Relaxed point defects in TiSn2O6 (P42/mnm)

Each is one defect in a periodic cell, named by the atoms that it adds and removes. Nearby atoms may have rearranged, and its site needn't be the most stable one. Unless it was free, the lattice is the bulk crystal's, which may come from another functional.

One interstitial Sn atom (O60Sn21Ti10, charge +4), loosely relaxed in r2SCAN:
91
Lattice="-4.7039 0 -9.3832 -4.7039 -9.4079 0 -9.4079 4.7039 0" pbc="T T T"
O -8.07 -3.129 -9.376
O -10.827 -1.362 -9.382
O -6.157 -1.301 -9.379
Ti -9.275 -0.468 -9.379
Ti -14.132 -0.076 -9.381
O -12.694 1.378 -9.382
O -13.389 -5.768 -7.997
O -10.166 1.09 -8.034
O -10.262 -8.415 -7.871
O -8.558 -5.52 -7.904
O -10.304 -3.708 -7.864
O -13.227 -0.889 -7.87
O -14.979 0.918 -7.903
O -13.309 3.843 -7.874
Sn -11.609 -6.942 -7.775
Sn -16.56 -2.269 -7.806
Sn -11.776 -2.31 -7.755
Sn -6.972 -2.341 -7.796
O -8.509 -0.914 -7.786
Sn -11.995 2.355 -7.758
O -15.062 -3.684 -7.733
O -10.918 3.244 -6.252
O -7.999 -7.903 -6.19
O -6.239 -6.075 -6.195
O -10.883 -6.024 -6.155
Sn -14.166 -4.723 -6.225
Sn -9.394 -4.604 -6.242
O -12.67 -3.294 -6.204
O -7.907 -3.222 -6.198
O -6.17 -1.38 -6.186
O -10.889 -1.334 -6.207
Sn -14.157 0.005 -6.234
Sn -9.393 0.079 -6.215
Sn -4.729 0.053 -6.226
O -7.923 1.507 -6.244
O -12.683 1.416 -6.149
Ti -11.783 -7.011 -4.697
Ti -7.088 -7.021 -4.721
O -13.21 -5.66 -4.69
O -8.511 -5.647 -4.69
O -15.117 -3.717 -4.702
O -10.369 -3.674 -4.695
O -5.641 -3.658 -4.69
Ti -11.795 -2.315 -4.696
Ti -7.063 -2.319 -4.686
O -13.202 -0.951 -4.699
O -8.481 -0.949 -4.695
O -3.743 -0.898 -4.689
O -10.346 1.032 -4.698
O -5.655 1.046 -4.677
Ti -11.761 2.411 -4.663
O -6.167 -6.03 -3.235
Sn -9.464 -4.708 -3.172
Sn -14.147 -4.638 -3.153
Sn -4.686 -4.619 -3.152
O -7.948 -3.284 -3.186
O -12.696 -3.215 -3.208
O -3.208 -3.224 -3.179
O -10.945 -1.382 -3.197
O -6.168 -1.327 -3.176
Sn -4.686 0.095 -3.154
O -7.98 1.404 -3.227
O -10.872 3.308 -3.182
O -7.938 -7.879 -3.138
O -10.944 -6.141 -3.141
Sn -9.454 -0.018 -3.148
O -10.354 -3.679 -1.659
Sn -6.905 -6.934 -1.622
Sn -2.272 -2.353 -1.569
Sn -11.86 -2.273 -1.593
Sn -7.063 -2.307 -1.629
O -3.799 -0.911 -1.59
Sn -7.295 2.359 -1.621
O -5.564 -8.414 -1.507
O -3.85 -5.52 -1.48
O -5.592 -3.707 -1.522
O -8.517 -0.89 -1.514
O -10.273 0.912 -1.485
O -8.612 3.841 -1.514
O -8.69 -5.763 -1.393
O -5.471 1.093 -1.355
Ti -4.735 -9.333 -0.002
O -10.98 -5.984 -0.002
O -6.159 -5.965 -0.003
Ti -4.723 -4.554 -0.004
Sn -9.522 -4.335 -0.005
O -12.684 -3.299 -0.005
O -7.912 -3.219 -0.002
O -10.8 -1.436 -0.007
O -3.166 1.37 -0.003
Ti -4.784 2.253 -0.004

One interstitial Sn atom (O60Sn21Ti10, charge +2), loosely relaxed in r2SCAN:
91
Lattice="-4.7039 0 -9.3832 -4.7039 -9.4079 0 -9.4079 4.7039 0" pbc="T T T"
O -10.753 -6.193 -9.379
O -12.816 -3.238 -9.374
O -10.867 -1.361 -9.359
Ti -9.421 -0.012 -9.358
O -7.978 1.327 -9.355
O -6.14 -1.487 -9.336
O -12.707 1.453 -9.344
Sn -8.316 -7.4 -7.859
O -13.15 -5.668 -7.895
O -8.66 -5.448 -7.865
O -14.914 -4.03 -7.882
O -10.391 -3.778 -7.874
Sn -15.185 -2.069 -7.855
O -8.547 -0.946 -7.879
O -15.061 0.831 -7.874
O -10.305 0.914 -7.881
O -13.187 3.848 -7.88
O -10.126 -8.412 -7.818
Sn -11.763 -7.1 -7.814
Sn -7.162 -2.447 -7.806
Sn -11.768 -2.338 -7.818
O -13.409 -1.021 -7.814
Sn -11.69 2.417 -7.819
Sn -9.424 -0.012 -6.268
O -10.843 -6.201 -6.19
Sn -14.018 -4.824 -6.229
Sn -9.525 -4.631 -6.204
O -8.018 -3.269 -6.157
O -12.72 -3.229 -6.211
O -6.203 -1.561 -6.233
O -10.904 -1.427 -6.208
Sn -4.759 -0.208 -6.165
Sn -14.102 0.174 -6.152
O -7.94 1.4 -6.208
O -12.649 1.515 -6.247
O -10.829 3.221 -6.164
O -6.06 -6.071 -5.958
O -8.101 -8.07 -5.945
O -15.077 -3.796 -4.754
Ti -7.082 -7.075 -4.672
O -13.116 -5.704 -4.656
O -8.466 -5.635 -4.704
Ti -11.822 -2.311 -4.701
O -8.464 -0.966 -4.722
O -13.126 -0.875 -4.674
O -5.726 0.842 -4.68
O -10.369 0.936 -4.706
Ti -7.028 2.278 -4.688
O -10.445 -3.741 -4.644
O -5.68 -3.698 -4.598
Ti -7.124 -2.368 -4.627
O -3.79 -1.069 -4.619
Ti -11.731 2.322 -4.649
O -10.817 -6.22 -3.195
Sn -14.147 -4.698 -3.188
O -3.258 -3.307 -3.166
O -12.727 -3.228 -3.222
O -8.024 -3.228 -3.153
O -10.86 -1.445 -3.213
O -6.203 -1.442 -3.17
Sn -9.402 -0.019 -3.173
O -7.951 1.422 -3.202
O -10.883 3.234 -3.202
O -7.979 -7.98 -3.15
O -6.134 -6.225 -3.132
Sn -9.419 -4.73 -3.138
Sn -4.74 -4.74 -3.09
Sn -4.714 -0.015 -3.109
Sn -11.767 -2.367 -1.629
Sn -2.43 -2.341 -1.579
O -10.276 1.03 -1.58
Sn -7.016 2.297 -1.595
O -8.552 3.658 -1.599
O -5.72 -8.706 -1.527
Sn -7.037 -7.138 -1.546
O -8.452 -5.637 -1.519
O -3.82 -5.602 -1.468
O -10.325 -3.849 -1.508
O -5.695 -3.791 -1.498
Sn -7.109 -2.303 -1.542
O -3.847 -0.923 -1.486
O -8.439 -0.758 -1.523
O -5.597 0.872 -1.48
O -12.88 -3.463 -0.326
O -10.678 -1.273 -0.307
Ti -9.419 4.441 -0.165
Ti -9.348 -4.799 -0.074
Ti -9.434 0.234 -0.145
O -10.793 -6.121 -0.05
Ti -4.793 -4.659 -0.045
O -3.346 -3.332 -0.028

One interstitial Sn atom (O60Sn21Ti10, charge +3, atomic moments summing to 0.9 μB), loosely relaxed in r2SCAN:
91
Lattice="-4.7039 0 -9.3832 -4.7039 -9.4079 0 -9.4079 4.7039 0" pbc="T T T"
Ti -9.432 -9.351 -9.381
O -8.021 -3.199 -9.375
O -6.161 -1.298 -9.379
Ti -9.302 -0.314 -9.379
O -13.376 -5.774 -7.979
O -10.229 1.092 -7.955
O -10.235 -8.414 -7.864
O -8.571 -5.543 -7.895
O -10.293 -3.701 -7.866
O -13.244 -0.887 -7.87
O -14.991 0.933 -7.895
O -13.307 3.826 -7.869
Sn -11.595 -6.948 -7.779
Sn -16.555 -2.273 -7.81
Sn -11.764 -2.289 -7.782
Sn -6.999 -2.325 -7.797
O -8.53 -0.919 -7.796
Sn -11.972 2.345 -7.762
O -15.055 -3.687 -7.743
O -7.986 -7.916 -6.188
O -6.238 -6.078 -6.197
O -10.883 -6.023 -6.156
Sn -14.154 -4.718 -6.232
Sn -9.394 -4.607 -6.242
O -12.658 -3.287 -6.22
O -7.909 -3.227 -6.193
O -6.179 -1.377 -6.182
O -10.895 -1.339 -6.201
Sn -14.164 0.013 -6.236
Sn -4.724 0.042 -6.222
Sn -9.396 0.081 -6.228
O -7.909 1.499 -6.243
O -10.933 3.275 -6.234
O -12.697 1.432 -6.143
Ti -11.78 -7.017 -4.693
Ti -7.087 -7.029 -4.716
O -13.211 -5.663 -4.697
O -8.506 -5.649 -4.69
O -15.098 -3.708 -4.703
O -10.358 -3.671 -4.691
O -5.648 -3.66 -4.686
Ti -11.792 -2.315 -4.708
Ti -7.069 -2.315 -4.676
O -13.205 -0.951 -4.703
O -8.49 -0.947 -4.695
O -3.753 -0.901 -4.678
O -10.348 1.035 -4.703
O -5.648 1.047 -4.677
Ti -11.759 2.415 -4.669
O -10.952 -6.12 -3.16
O -6.166 -6.03 -3.234
Sn -9.451 -4.71 -3.166
Sn -14.136 -4.647 -3.155
Sn -4.685 -4.62 -3.152
O -7.944 -3.277 -3.171
O -12.684 -3.225 -3.212
O -10.948 -1.381 -3.199
O -6.179 -1.329 -3.183
O -7.989 1.416 -3.233
O -12.614 1.474 -3.182
O -10.876 3.314 -3.182
O -7.921 -7.89 -3.139
Sn -9.463 -0.01 -3.149
Sn -4.692 0.094 -3.139
O -10.349 -3.687 -1.651
Sn -6.892 -6.939 -1.614
Sn -11.855 -2.279 -1.592
Sn -7.054 -2.288 -1.606
Sn -2.301 -2.335 -1.567
O -3.821 -0.915 -1.58
Sn -7.27 2.351 -1.617
O -5.537 -8.412 -1.512
O -3.865 -5.544 -1.49
O -5.583 -3.7 -1.521
O -8.536 -0.888 -1.518
O -10.284 0.93 -1.494
O -8.609 3.826 -1.517
O -8.676 -5.773 -1.41
O -5.532 1.097 -1.429
O -10.993 -6.007 -0.001
O -6.149 -5.954 -0.001
Ti -4.712 -4.547 -0.005
Sn -9.518 -4.386 -0.006
O -12.673 -3.314 -0.005
O -7.927 -3.232 -0.003
O -10.817 -1.421 -0.008
O -6.146 -1.337 -0.001
Ti -9.436 -0.053 0
O -8.015 1.377 0
O -3.091 1.353 -0.001
Ti -4.757 2.206 -0.001

O in place of one Ti atom (O61Sn20Ti9, charge -2), loosely relaxed in r2SCAN:
90
Lattice="-4.7039 0 -9.3832 -4.7039 -9.4079 0 -9.4079 4.7039 0" pbc="T T T"
Ti -9.407 -4.753 -9.377
Ti -14.166 -4.697 -9.36
O -12.732 -3.281 -9.373
O -15.445 -1.357 -9.365
O -8.086 1.455 -9.364
O -13.166 -5.575 -7.872
O -8.498 -5.551 -7.86
O -10.323 -3.802 -7.889
O -13.199 -0.875 -7.875
O -8.48 -0.859 -7.897
O -10.34 0.887 -7.879
O -15.001 0.962 -7.892
Sn -11.755 -7.052 -7.787
O -14.993 -3.818 -7.842
Sn -16.498 -2.38 -7.844
Sn -11.768 -2.347 -7.819
Sn -7.064 -2.323 -7.827
Sn -11.798 2.364 -7.839
O -13.159 3.739 -7.76
O -10.328 -8.346 -7.623
Sn -14.126 0.003 -6.265
Sn -9.418 0.002 -6.256
Sn -4.67 -0.019 -6.323
Sn -14.083 -4.718 -6.225
Sn -9.419 -4.678 -6.239
O -12.664 -3.237 -6.186
O -7.985 -3.224 -6.216
O -15.546 -1.469 -6.228
O -10.852 -1.461 -6.202
O -6.17 -1.477 -6.186
O -12.642 1.397 -6.177
O -8.022 1.485 -6.161
O -10.794 3.201 -6.185
O -7.906 -7.952 -6.147
O -10.883 -6.084 -6.147
Ti -7.038 -7.092 -4.71
O -13.113 -5.66 -4.702
O -8.398 -5.619 -4.7
O -5.704 -3.789 -4.699
O -10.369 -3.73 -4.669
Ti -11.787 -2.345 -4.657
Ti -7.058 -2.336 -4.701
O -13.179 -0.962 -4.696
O -8.458 -0.968 -4.698
O -3.727 -0.963 -4.693
O -10.385 0.904 -4.686
O -5.659 0.914 -4.708
Ti -7.009 2.315 -4.699
Ti -11.742 2.362 -4.743
O -15.054 -3.791 -4.638
O -8.002 -7.918 -3.202
O -10.77 -6.211 -3.22
O -3.31 -3.274 -3.231
O -12.708 -3.202 -3.184
O -7.958 -3.246 -3.182
O -10.86 -1.457 -3.16
O -6.15 -1.47 -3.187
Sn -4.703 -0.008 -3.164
O -7.93 1.414 -3.216
O -10.847 3.166 -3.226
O -6.118 -6.222 -3.126
Sn -14.037 -4.806 -3.1
Sn -9.393 -4.708 -3.138
Sn -4.737 -4.721 -3.132
Sn -9.407 0.002 -3.135
O -5.951 -8.8 -1.604
O -13.07 -5.602 -1.626
Sn -7.067 -2.36 -1.553
Sn -2.424 -2.403 -1.642
Sn -7.059 2.372 -1.577
Sn -7.131 -7.045 -1.545
O -8.489 -5.561 -1.502
O -3.768 -5.531 -1.506
O -10.281 -3.805 -1.515
O -5.614 -3.8 -1.498
Sn -11.762 -2.364 -1.529
O -8.494 -0.889 -1.524
O -3.814 -0.895 -1.523
O -10.322 0.905 -1.516
O -5.607 0.897 -1.53
O -1.347 -1.403 -0.154
O -1.032 0.059 -0.239
O -10.738 -6.131 0
O -6.073 -6.141 -0.029
O -3.289 -3.274 -0.002
O -12.682 -3.201 -0.01
O -6.1 -1.39 -0.001
Ti -9.401 0.012 -0.013
Ti -4.747 0.043 -0.016
O -7.973 1.363 -0.028

O in place of one Ti atom (O61Sn20Ti9, charge -4), loosely relaxed in r2SCAN:
90
Lattice="-4.7039 0 -9.3832 -4.7039 -9.4079 0 -9.4079 4.7039 0" pbc="T T T"
O -10.822 -6.041 -9.371
Ti -14.14 -4.703 -9.359
Ti -9.434 -4.732 -9.38
O -12.714 -3.287 -9.367
O -17.338 -3.2 -9.362
Ti -14.235 0.22 -9.351
O -12.672 1.378 -9.381
O -5.588 -1.98 -8.96
O -13.174 -5.599 -7.86
O -8.491 -5.526 -7.872
O -10.31 -3.759 -7.867
O -13.186 -0.865 -7.879
O -8.491 -0.872 -7.887
O -10.315 0.904 -7.894
Sn -11.763 -7.088 -7.826
O -14.95 -3.806 -7.838
Sn -7.128 -2.399 -7.764
Sn -16.447 -2.343 -7.845
Sn -11.769 -2.312 -7.824
O -5.761 0.887 -7.784
Sn -11.754 2.373 -7.829
O -15.113 0.745 -7.725
O -12.9 3.917 -7.694
Sn -4.704 0.013 -6.403
Sn -9.437 0.027 -6.251
O -7.988 -7.863 -6.189
O -10.905 -6.108 -6.192
Sn -14.064 -4.716 -6.205
Sn -9.445 -4.706 -6.246
O -12.645 -3.231 -6.184
O -8.03 -3.238 -6.165
O -15.516 -1.501 -6.204
O -10.856 -1.438 -6.199
Sn -14.056 -0.061 -6.219
O -12.641 1.418 -6.197
O -8.052 1.517 -6.165
O -10.733 3.171 -6.155
O -6.167 -1.487 -6.144
O -5.69 0.943 -4.771
Ti -7.052 -7.094 -4.716
Ti -11.773 -7.047 -4.688
O -8.441 -5.617 -4.721
O -15.069 -3.757 -4.686
O -10.362 -3.744 -4.669
O -5.665 -3.747 -4.709
Ti -7.025 -2.329 -4.693
O -8.463 -0.96 -4.713
O -3.761 -0.934 -4.732
O -10.4 0.909 -4.664
Ti -11.758 2.409 -4.737
O -13.119 -5.616 -4.639
Ti -11.754 -2.377 -4.64
O -13.151 -0.963 -4.64
O -6.238 -6.049 -3.251
O -10.896 3.251 -3.28
O -8.015 -7.914 -3.227
O -10.756 -6.214 -3.232
O -12.627 -3.23 -3.21
O -7.961 -3.233 -3.164
O -3.318 -3.248 -3.224
O -6.185 -1.433 -3.193
Sn -4.75 0.049 -3.214
O -7.927 1.413 -3.228
Sn -9.366 -4.719 -3.13
Sn -4.755 -4.684 -3.124
O -10.843 -1.468 -3.148
Sn -9.395 -0.019 -3.134
Sn -14.126 -4.716 -3.002
O -5.551 -8.243 -1.7
Sn -7.045 -7.038 -1.588
O -13.057 -5.609 -1.643
Sn -2.445 -2.358 -1.646
O -3.909 -0.887 -1.591
O -10.34 0.929 -1.575
Sn -7.056 2.378 -1.578
O -8.463 -5.585 -1.502
O -3.806 -5.537 -1.516
O -10.264 -3.81 -1.508
O -5.628 -3.754 -1.5
Sn -11.776 -2.362 -1.523
Sn -7.099 -2.306 -1.538
O -8.506 -0.842 -1.499
O -5.634 0.911 -1.541
O -1.477 -1.036 -0.523
O -10.713 -6.133 -0.01
O -3.325 -3.262 -0.015
O -6.084 -1.382 0
O -10.753 -1.304 -0.017
Ti -4.684 0.023 -0.048
O -3.357 1.429 -0.041

O in place of one Ti atom (O61Sn20Ti9, charge -1, atomic moments summing to 0.9 μB), loosely relaxed in r2SCAN:
90
Lattice="-4.7039 0 -9.3832 -4.7039 -9.4079 0 -9.4079 4.7039 0" pbc="T T T"
Ti -14.185 -4.676 -9.375
Ti -9.412 -4.738 -9.376
O -12.732 -3.283 -9.372
O -7.96 -3.244 -9.379
O -10.813 -1.384 -9.379
O -15.459 -1.341 -9.373
O -8.037 1.413 -9.373
O -13.19 -5.575 -7.886
O -8.495 -5.542 -7.862
O -15.001 -3.802 -7.853
O -10.312 -3.789 -7.885
Sn -16.498 -2.366 -7.852
O -13.21 -0.874 -7.873
O -8.5 -0.882 -7.877
O -10.321 0.903 -7.887
O -14.999 0.973 -7.881
Sn -11.791 -7.035 -7.802
Sn -11.775 -2.346 -7.815
Sn -7.085 -2.345 -7.778
Sn -11.798 2.369 -7.842
O -13.197 3.719 -7.781
O -10.389 -8.418 -7.696
Sn -14.128 0.008 -6.258
Sn -9.428 0.004 -6.25
Sn -4.665 -0.041 -6.322
O -7.93 -7.949 -6.164
O -10.86 -6.133 -6.183
Sn -14.093 -4.713 -6.247
Sn -9.425 -4.69 -6.236
O -12.667 -3.241 -6.189
O -7.989 -3.246 -6.183
O -15.557 -1.466 -6.219
O -6.184 -1.466 -6.171
O -10.87 -1.449 -6.195
O -12.632 1.395 -6.179
O -8 1.467 -6.172
O -10.81 3.216 -6.194
Ti -7.046 -7.083 -4.717
O -13.109 -5.669 -4.73
O -8.414 -5.645 -4.687
O -15.053 -3.785 -4.656
O -5.701 -3.782 -4.691
O -10.383 -3.743 -4.676
Ti -11.792 -2.338 -4.661
Ti -7.064 -2.332 -4.677
O -13.19 -0.966 -4.693
O -8.471 -0.971 -4.692
O -3.737 -0.972 -4.695
O -10.371 0.929 -4.681
O -5.635 0.924 -4.726
Ti -7.015 2.301 -4.696
Ti -11.75 2.358 -4.748
O -7.948 -7.962 -3.171
O -10.789 -6.206 -3.22
O -7.962 -3.251 -3.174
O -3.296 -3.278 -3.238
O -12.719 -3.208 -3.18
O -10.875 -1.452 -3.162
O -6.162 -1.457 -3.181
Sn -4.695 -0.012 -3.161
O -7.917 1.402 -3.222
O -10.865 3.212 -3.219
O -6.117 -6.229 -3.117
Sn -14.041 -4.801 -3.149
Sn -9.408 -4.701 -3.14
Sn -4.738 -4.716 -3.13
Sn -9.415 0 -3.131
O -8.391 3.773 -1.667
Sn -2.416 -2.399 -1.65
Sn -7.046 2.352 -1.578
O -5.83 -8.782 -1.477
Sn -7.138 -7.023 -1.535
O -8.511 -5.563 -1.504
O -3.772 -5.519 -1.5
O -10.293 -3.791 -1.52
O -5.606 -3.785 -1.493
Sn -11.78 -2.355 -1.528
Sn -7.073 -2.355 -1.547
O -8.504 -0.887 -1.518
O -3.822 -0.914 -1.527
O -10.306 0.937 -1.516
O -5.586 0.899 -1.524
O -0.681 -0.052 -0.287
O -1.447 -1.283 -0.112
O -10.76 -6.115 -0.008
O -6.079 -6.122 -0.019
O -12.693 -3.205 -0.008
Ti -9.405 0.011 -0.005
Ti -4.744 0.012 -0.009
O -7.974 1.37 -0.029

O in place of one Ti atom (O61Sn20Ti9, charge -3, atomic moments summing to 0.9 μB), loosely relaxed in r2SCAN:
90
Lattice="-4.7039 0 -9.3832 -4.7039 -9.4079 0 -9.4079 4.7039 0" pbc="T T T"
O -10.809 -6.041 -9.382
Ti -14.141 -4.708 -9.366
Ti -9.421 -4.748 -9.382
O -12.704 -3.294 -9.369
O -17.344 -3.221 -9.368
O -10.794 -1.38 -9.381
Ti -14.136 0.056 -9.372
O -5.601 -1.627 -8.949
O -13.178 -5.601 -7.868
O -8.482 -5.53 -7.875
O -10.282 -3.758 -7.876
O -13.193 -0.889 -7.876
O -8.486 -0.877 -7.875
O -10.307 0.898 -7.895
O -10.422 -8.467 -7.774
Sn -11.759 -7.075 -7.819
O -14.953 -3.805 -7.846
Sn -16.462 -2.361 -7.847
Sn -11.751 -2.332 -7.821
O -15.04 0.86 -7.823
Sn -11.757 2.357 -7.837
Sn -7.11 -2.39 -7.741
O -13.04 3.807 -7.729
Sn -4.712 0.02 -6.383
O -7.955 -7.908 -6.188
O -10.907 -6.095 -6.182
Sn -14.067 -4.714 -6.218
Sn -9.437 -4.706 -6.243
O -8.007 -3.255 -6.159
O -12.632 -3.245 -6.189
O -15.541 -1.464 -6.227
O -10.855 -1.439 -6.199
Sn -14.091 -0.025 -6.241
Sn -9.427 0.02 -6.249
O -12.629 1.398 -6.195
O -8.037 1.507 -6.164
O -10.775 3.204 -6.182
O -6.179 -1.474 -6.13
O -5.68 0.953 -4.755
Ti -11.768 2.407 -4.751
Ti -7.049 -7.095 -4.713
O -13.139 -5.631 -4.652
O -8.442 -5.634 -4.716
O -15.059 -3.75 -4.689
O -10.352 -3.733 -4.666
O -5.667 -3.747 -4.707
Ti -11.756 -2.364 -4.65
Ti -7.041 -2.326 -4.673
O -13.163 -0.97 -4.676
O -8.476 -0.969 -4.696
O -3.766 -0.941 -4.729
O -10.389 0.93 -4.674
Ti -7.066 2.357 -4.69
O -10.902 3.243 -3.261
O -8.008 -7.917 -3.23
O -10.784 -6.199 -3.217
O -6.208 -6.081 -3.232
O -7.947 -3.252 -3.158
O -3.299 -3.27 -3.242
O -12.638 -3.23 -3.208
O -6.18 -1.434 -3.185
Sn -4.742 0.042 -3.202
O -7.918 1.397 -3.226
Sn -9.372 -4.724 -3.13
Sn -4.738 -4.701 -3.137
O -10.857 -1.447 -3.143
Sn -9.411 0.004 -3.131
Sn -14.116 -4.715 -3.028
O -5.599 -8.331 -1.666
Sn -2.426 -2.38 -1.667
Sn -7.046 -7.045 -1.586
O -3.892 -0.911 -1.59
Sn -7.075 2.378 -1.574
O -8.446 3.739 -1.632
O -8.467 -5.593 -1.501
O -3.785 -5.537 -1.515
O -10.263 -3.809 -1.512
O -5.586 -3.756 -1.502
Sn -11.78 -2.38 -1.528
Sn -7.068 -2.335 -1.54
O -8.502 -0.875 -1.51
O -5.623 0.912 -1.531
O -10.303 0.96 -1.52
O -1.667 -0.873 -0.454
O -10.739 -6.122 -0.009
O -3.256 -3.234 -0.009
O -10.745 -1.335 -0.013
Ti -4.682 0.029 -0.043
O -7.974 1.365 -0.001
O -3.357 1.437 -0.032

O in place of one Ti atom (O61Sn20Ti9, charge +1, atomic moments summing to 0.8 μB), loosely relaxed in r2SCAN:
90
Lattice="-4.7039 0 -9.3832 -4.7039 -9.4079 0 -9.4079 4.7039 0" pbc="T T T"
Ti -9.445 -4.706 -9.371
O -12.731 -3.294 -9.379
O -17.498 -3.204 -9.353
O -7.955 -3.246 -9.378
O -15.501 -1.371 -9.379
O -10.817 -1.398 -9.379
O -8.02 1.399 -9.374
O -13.232 -5.555 -7.881
O -8.496 -5.582 -7.885
O -15.042 -3.79 -7.877
O -10.309 -3.8 -7.879
O -13.235 -0.885 -7.876
O -8.491 -0.903 -7.884
O -10.312 0.903 -7.893
O -15.006 0.958 -7.887
Sn -11.84 -7.003 -7.819
Sn -7.095 -2.381 -7.751
Sn -16.436 -2.303 -7.785
Sn -11.784 -2.345 -7.819
Sn -11.781 2.384 -7.838
O -13.155 3.795 -7.838
O -10.376 -8.418 -7.697
Sn -4.609 -0.083 -6.295
Sn -9.416 -0.005 -6.261
O -7.932 -7.937 -6.172
O -10.847 -6.175 -6.22
Sn -14.123 -4.69 -6.243
Sn -9.422 -4.719 -6.236
O -7.988 -3.272 -6.164
O -12.68 -3.241 -6.203
O -10.869 -1.453 -6.204
O -6.155 -1.476 -6.187
O -15.547 -1.432 -6.166
Sn -14.113 0.033 -6.244
O -12.638 1.43 -6.195
O -7.971 1.451 -6.199
O -10.819 3.23 -6.19
Ti -7.072 -7.076 -4.687
O -13.11 -5.669 -4.736
O -8.444 -5.665 -4.672
O -15.066 -3.774 -4.655
O -10.398 -3.763 -4.691
O -5.687 -3.77 -4.673
Ti -11.786 -2.341 -4.694
Ti -7.059 -2.342 -4.668
O -13.173 -0.968 -4.695
O -8.452 -0.96 -4.701
O -3.717 -0.979 -4.673
O -10.348 0.941 -4.694
O -5.622 0.92 -4.741
Ti -11.726 2.341 -4.733
Ti -7.024 2.297 -4.697
O -7.949 -7.969 -3.159
O -10.831 -6.185 -3.201
Sn -14.047 -4.771 -3.166
O -12.702 -3.212 -3.17
O -7.975 -3.25 -3.172
O -6.166 -1.459 -3.176
O -10.855 -1.441 -3.199
Sn -4.701 -0.019 -3.156
O -12.683 1.393 -3.241
O -7.917 1.419 -3.206
O -10.841 3.212 -3.204
O -6.125 -6.232 -3.114
Sn -9.432 -4.69 -3.139
Sn -4.727 -4.74 -3.129
Sn -9.399 0.005 -3.138
Sn -2.425 -2.417 -1.66
O -13.071 -5.574 -1.631
Sn -7.074 -2.359 -1.554
Sn -11.742 -2.314 -1.576
Sn -7.026 2.332 -1.562
O -5.771 -8.746 -1.479
Sn -7.147 -7.015 -1.535
O -8.533 -5.557 -1.506
O -3.794 -5.59 -1.471
O -10.343 -3.789 -1.5
O -5.593 -3.798 -1.493
O -8.518 -0.894 -1.508
O -3.827 -0.929 -1.525
O -10.303 0.936 -1.511
O -5.582 0.886 -1.517
O -0.646 -0.127 -0.333
O -1.485 -1.193 -0.144
O -10.764 -6.113 -0.012
O -6.102 -6.115 -0.007
Ti -9.462 -4.675 0
Ti -9.391 0.014 -0.005
Ti -4.737 -0.022 -0.006
O -7.993 1.386 -0.021

O in place of one Sn atom (O61Sn19Ti10, charge -2), loosely relaxed in r2SCAN:
90
Lattice="-4.7039 0 -9.3832 -4.7039 -9.4079 0 -9.4079 4.7039 0" pbc="T T T"
Ti -14.108 -4.751 -9.382
Ti -9.422 -4.718 -9.377
O -12.716 -3.319 -9.379
O -15.514 -1.414 -9.362
O -8.085 1.423 -9.377
Ti -4.749 -0.019 -9.227
O -13.195 3.671 -8.139
O -10.358 -8.466 -8.008
O -8.534 -5.664 -7.871
O -13.198 -5.599 -7.871
O -10.309 -3.803 -7.891
O -13.228 -0.914 -7.865
O -8.533 -0.908 -7.92
O -15.021 0.882 -7.889
O -10.354 0.867 -7.877
Sn -11.744 -7.077 -7.803
O -15.026 -3.838 -7.848
Sn -16.497 -2.422 -7.832
Sn -11.757 -2.343 -7.842
Sn -7.059 -2.345 -7.832
Sn -11.794 2.328 -7.844
Sn -9.411 -4.714 -6.251
Sn -14.138 -0.012 -6.262
Sn -9.377 -0.028 -6.283
O -6.228 -6.198 -6.21
O -10.892 -6.108 -6.198
Sn -14.096 -4.709 -6.231
O -7.998 -3.281 -6.247
O -12.66 -3.236 -6.208
O -6.208 -1.524 -6.185
O -10.858 -1.447 -6.211
O -12.687 1.462 -6.176
O -8.02 1.484 -6.208
O -10.832 3.214 -6.222
O -7.939 -8.069 -6.05
O -3.843 -0.043 -5.952
Ti -6.975 -2.277 -4.783
O -8.459 -5.667 -4.687
O -13.19 -5.63 -4.675
O -5.684 -3.802 -4.703
O -15.057 -3.724 -4.669
O -10.371 -3.737 -4.693
Ti -11.756 -2.376 -4.691
O -13.177 -0.963 -4.705
O -8.458 -0.945 -4.695
O -3.53 -0.69 -4.721
O -10.369 0.919 -4.707
Ti -11.638 2.293 -4.739
Ti -7.012 2.31 -4.693
Ti -7.019 -7.019 -4.6
O -5.797 1.044 -4.546
O -7.99 -7.908 -3.163
O -10.895 -6.083 -3.16
O -6.148 -6.142 -3.151
O -7.974 -3.267 -3.18
O -12.651 -3.23 -3.193
O -3.304 -3.184 -3.241
O -6.118 -1.474 -3.203
O -10.867 -1.439 -3.187
Sn -4.765 0.067 -3.177
O -8.052 1.495 -3.16
O -10.873 3.221 -3.207
Sn -14.112 -4.71 -3.101
Sn -9.404 -4.694 -3.122
Sn -4.692 -4.687 -3.142
Sn -9.391 -0.021 -3.125
Sn -11.759 -2.356 -1.551
Sn -7.074 -2.388 -1.591
Sn -2.395 -2.341 -1.581
O -3.838 -0.866 -1.565
Sn -7.109 2.396 -1.572
O -5.633 -8.507 -1.54
Sn -7.051 -7.085 -1.523
O -8.491 -5.607 -1.5
O -3.793 -5.593 -1.525
O -10.301 -3.801 -1.482
O -5.591 -3.805 -1.514
O -8.525 -0.935 -1.511
O -10.359 0.866 -1.513
O -5.653 0.916 -1.513
O -8.532 3.814 -1.524
O -10.757 -6.147 -0.013
O -6.13 -6.058 -0.006
O -12.71 -3.302 -0.013
O -3.327 -3.322 -0.013
O -6.12 -1.405 -0.036
O -1.469 -1.424 -0.035
Ti -9.428 0.004 -0.018
Ti -4.74 0.026 -0.042
O -8 1.314 -0.04
